Relaxed structures: Fddd TiGe2(010) on Fm-3m CaSe(100)

5 cells of TiGe2(010) on 6 of CaSe(100), with [30-1] along [011]; the film is strained by −0.3% and −3.8% in the plane and +1.1% along its normal. The learned potential PET-MAD placed the film on the substrate, for up to three pairs of terminations. DFT then relaxed up to 6 Å on each side of the interface, with the rest of the substrate held and the rest of the film rigid, and the same atoms of each slab alone.

The interface (42 Ca, 60 Ge, 42 Se and 30 Ti atoms), relaxed in r2SCAN+rVV10:
174
Lattice="-8.3727 0 0 -4.1864 -12.5591 0 0 0 46.08" pbc="T T F"
Se -10.466 -10.467 6.928
Se -6.279 -10.467 6.928
Se -6.279 -6.28 6.928
Se -2.093 -6.28 6.928
Se -6.279 -2.094 6.928
Se -2.093 -2.094 6.928
Ca -8.372 -8.374 7.04
Ca -4.186 -8.374 7.04
Ca -8.372 -4.187 7.04
Ca -4.186 -4.187 7.04
Ca -8.372 -0.001 7.04
Ca -4.186 -0.001 7.04
Ca -10.466 -10.466 9.894
Ca -6.279 -10.466 9.894
Se -8.374 -8.373 9.935
Se -4.188 -8.373 9.935
Ca -6.279 -6.28 9.894
Ca -2.093 -6.28 9.894
Se -8.374 -4.187 9.935
Se -4.188 -4.187 9.935
Ca -6.279 -2.093 9.894
Ca -2.093 -2.093 9.894
Se -4.188 -0.001 9.935
Se -0.002 -0.001 9.935
Se -10.466 -10.466 12.873
Se -6.279 -10.466 12.873
Ca -8.373 -8.373 12.873
Ca -4.186 -8.373 12.873
Se -6.28 -6.279 12.873
Se -2.093 -6.279 12.873
Ca -8.373 -4.186 12.873
Ca -4.186 -4.186 12.873
Se -6.279 -2.093 12.873
Se -2.093 -2.093 12.873
Ca -4.186 0 12.873
Ca 0 0 12.873
Ca -10.466 -10.466 15.833
Ca -6.279 -10.466 15.833
Se -8.373 -8.373 15.833
Se -4.186 -8.373 15.833
Ca -6.28 -6.279 15.833
Ca -2.093 -6.279 15.833
Se -8.373 -4.186 15.833
Se -4.186 -4.186 15.833
Ca -6.279 -2.093 15.833
Ca -2.093 -2.093 15.833
Se -4.186 0 15.833
Se 0 0 15.833
Se -10.466 -10.466 18.793
Se -6.279 -10.466 18.793
Ca -8.373 -8.373 18.793
Ca -4.186 -8.373 18.793
Se -6.28 -6.279 18.793
Se -2.093 -6.279 18.793
Ca -8.373 -4.186 18.793
Ca -4.186 -4.186 18.793
Se -6.279 -2.093 18.793
Se -2.093 -2.093 18.793
Ca -4.186 0 18.793
Ca 0 0 18.793
Se -12.535 -12.554 21.712
Ca -6.297 -10.467 21.679
Se -8.353 -4.192 21.744
Ca -2.114 -2.085 21.66
Se -8.417 -12.553 21.78
Ca -10.476 -10.452 21.771
Se -8.406 -8.357 21.773
Se -4.179 -8.357 21.759
Ca -6.293 -6.304 21.778
Ca -2.112 -6.245 21.767
Se -4.232 -4.189 21.772
Ca -6.289 -2.09 21.771
Se -2.045 -2.036 24.442
Se -6.239 -10.51 24.487
Ca -4.194 -12.544 24.638
Ca -8.43 -8.382 24.737
Ca -4.215 -8.392 24.728
Se -2.121 -6.111 24.746
Ca -8.416 -4.133 24.684
Ca -4.234 -4.147 24.744
Ca -8.354 -12.555 24.819
Se -10.488 -10.422 24.836
Se -6.302 -6.42 24.853
Se -6.306 -2.108 24.88
Ge -7.099 -10.068 27.142
Ge -2.89 -2.45 27.065
Ge -7.124 -4.99 27.349
Ge -2.823 -7.567 27.353
Ge -7.281 -0.002 27.447
Ti -10.891 -10.082 27.636
Ti -6.712 -2.529 27.694
Ti -6.747 -7.569 27.803
Ti -2.526 -5.058 27.771
Ti -2.578 -0.032 27.993
Ge -4.768 -9.064 28.308
Ge -0.654 -1.635 28.328
Ge -8.96 -11.529 28.444
Ge -8.927 -6.518 28.439
Ge -4.712 -3.975 28.407
Ge -8.824 -8.979 29.115
Ge -4.615 -6.475 29.086
Ge -4.627 -11.465 29.192
Ge -8.823 -3.979 29.199
Ge -4.645 -1.442 29.163
Ti -6.734 -10.211 29.998
Ti -6.707 -5.188 30.037
Ti -2.549 -2.668 30.012
Ti -10.907 -7.691 30.076
Ti -6.716 -0.16 30.078
Ge -10.942 -10.188 30.627
Ge -6.74 -7.687 30.631
Ge -6.757 -2.659 30.627
Ge -2.574 -5.174 30.653
Ge -2.571 -0.154 30.716
Ge -8.849 -11.456 31.405
Ge -4.659 -8.949 31.404
Ge -8.829 -6.428 31.413
Ge -4.661 -3.922 31.393
Ge -8.834 -1.408 31.412
Ti -4.656 -11.463 32.049
Ti -8.844 -8.942 32.026
Ti -4.656 -6.444 32.03
Ti -8.845 -3.921 32.047
Ti -4.661 -1.414 32.054
Ge -6.75 -10.197 32.87
Ge -2.564 -7.685 32.87
Ge -6.75 -5.173 32.87
Ge -2.564 -2.661 32.87
Ge -6.75 -0.149 32.87
Ge -10.937 -10.196 33.54
Ge -6.751 -7.684 33.54
Ge -2.564 -5.173 33.54
Ge -6.751 -2.661 33.54
Ge -2.564 -0.149 33.54
Ti -8.845 -11.453 34.34
Ti -4.659 -8.941 34.34
Ti -8.845 -6.429 34.34
Ti -4.659 -3.918 34.34
Ti -0.472 -1.406 34.34
Ge -4.659 -11.456 35.017
Ge -8.846 -8.944 35.017
Ge -4.659 -6.432 35.017
Ge -8.846 -3.92 35.017
Ge -4.659 -1.409 35.017
Ge -6.746 -10.199 35.731
Ge -10.933 -7.687 35.731
Ge -6.746 -5.176 35.731
Ge -2.56 -2.664 35.731
Ge -6.746 -0.152 35.731
Ti -10.943 -10.198 36.348
Ti -6.756 -7.686 36.348
Ti -2.57 -5.174 36.348
Ti -6.756 -2.662 36.348
Ti -2.57 -0.15 36.348
Ge -8.85 -11.45 37.355
Ge -4.664 -8.939 37.355
Ge -8.85 -6.427 37.355
Ge -4.664 -3.915 37.355
Ge -0.477 -1.403 37.355
Ge -4.643 -11.446 37.87
Ge -8.83 -8.934 37.87
Ge -4.643 -6.422 37.87
Ge -8.83 -3.91 37.87
Ge -4.643 -1.399 37.87
Ti -6.75 -10.219 38.511
Ti -10.937 -7.707 38.511
Ti -6.75 -5.195 38.511
Ti -2.564 -2.683 38.511
Ti -6.75 -0.172 38.511
Ge -10.873 -10.224 39.21
Ge -6.686 -7.712 39.21
Ge -2.5 -5.2 39.21
Ge -6.686 -2.688 39.21
Ge -2.5 -0.176 39.21

The strained slab of Fddd TiGe2(010) alone (60 Ge and 30 Ti atoms), relaxed in r2SCAN+rVV10:
90
Lattice="-8.3727 0 0 -4.1864 -12.5591 0 0 0 25.6" pbc="T T F"
Ge -6.829 -10.15 6.778
Ge -2.643 -7.639 6.778
Ge -6.831 -5.127 6.778
Ge -2.644 -2.615 6.778
Ge -6.828 -0.104 6.778
Ti -10.959 -10.158 7.487
Ti -6.772 -7.645 7.487
Ti -2.586 -5.134 7.487
Ti -6.772 -2.622 7.487
Ti -2.586 -0.11 7.487
Ge -8.884 -11.449 8.061
Ge -4.698 -8.938 8.061
Ge -8.884 -6.426 8.061
Ge -4.698 -3.914 8.061
Ge -0.512 -1.402 8.06
Ge -4.668 -11.444 8.65
Ge -8.854 -8.932 8.65
Ge -4.667 -6.42 8.649
Ge -8.854 -3.908 8.65
Ge -4.668 -1.397 8.649
Ti -6.766 -10.185 9.618
Ti -2.58 -7.674 9.617
Ti -6.766 -5.162 9.617
Ti -2.579 -2.65 9.617
Ti -6.766 -0.138 9.617
Ge -10.958 -10.182 10.265
Ge -6.772 -7.67 10.265
Ge -2.586 -5.159 10.265
Ge -6.772 -2.647 10.265
Ge -2.585 -0.135 10.265
Ge -8.865 -11.44 10.988
Ge -4.679 -8.928 10.988
Ge -8.865 -6.416 10.988
Ge -4.679 -3.905 10.988
Ge -0.492 -1.393 10.988
Ti -4.678 -11.44 11.637
Ti -8.864 -8.928 11.637
Ti -4.678 -6.416 11.637
Ti -8.864 -3.904 11.637
Ti -4.678 -1.392 11.637
Ge -6.77 -10.183 12.464
Ge -2.584 -7.671 12.464
Ge -6.77 -5.16 12.464
Ge -2.584 -2.648 12.464
Ge -6.77 -0.136 12.464
Ge -10.957 -10.183 13.135
Ge -6.771 -7.671 13.135
Ge -2.584 -5.159 13.135
Ge -6.771 -2.647 13.135
Ge -2.584 -0.135 13.135
Ti -8.865 -11.439 13.934
Ti -4.679 -8.928 13.934
Ti -8.865 -6.416 13.934
Ti -4.679 -3.904 13.934
Ti -0.493 -1.392 13.934
Ge -4.679 -11.442 14.612
Ge -8.866 -8.931 14.612
Ge -4.679 -6.419 14.612
Ge -8.866 -3.907 14.612
Ge -4.679 -1.395 14.612
Ge -6.766 -10.185 15.326
Ge -2.58 -7.674 15.326
Ge -6.766 -5.162 15.326
Ge -2.58 -2.65 15.326
Ge -6.766 -0.138 15.326
Ti -10.963 -10.184 15.942
Ti -6.776 -7.672 15.942
Ti -2.59 -5.16 15.942
Ti -6.776 -2.649 15.942
Ti -2.59 -0.137 15.942
Ge -8.87 -11.437 16.949
Ge -4.684 -8.925 16.949
Ge -8.87 -6.413 16.949
Ge -4.684 -3.901 16.949
Ge -0.498 -1.389 16.949
Ge -4.663 -11.432 17.464
Ge -8.85 -8.92 17.464
Ge -4.663 -6.409 17.464
Ge -8.85 -3.897 17.464
Ge -4.663 -1.385 17.464
Ti -6.77 -10.205 18.105
Ti -2.584 -7.693 18.105
Ti -6.77 -5.181 18.105
Ti -2.584 -2.67 18.105
Ti -6.77 -0.158 18.105
Ge -10.893 -10.21 18.804
Ge -6.706 -7.698 18.804
Ge -2.52 -5.186 18.804
Ge -6.706 -2.675 18.804
Ge -2.52 -0.163 18.804
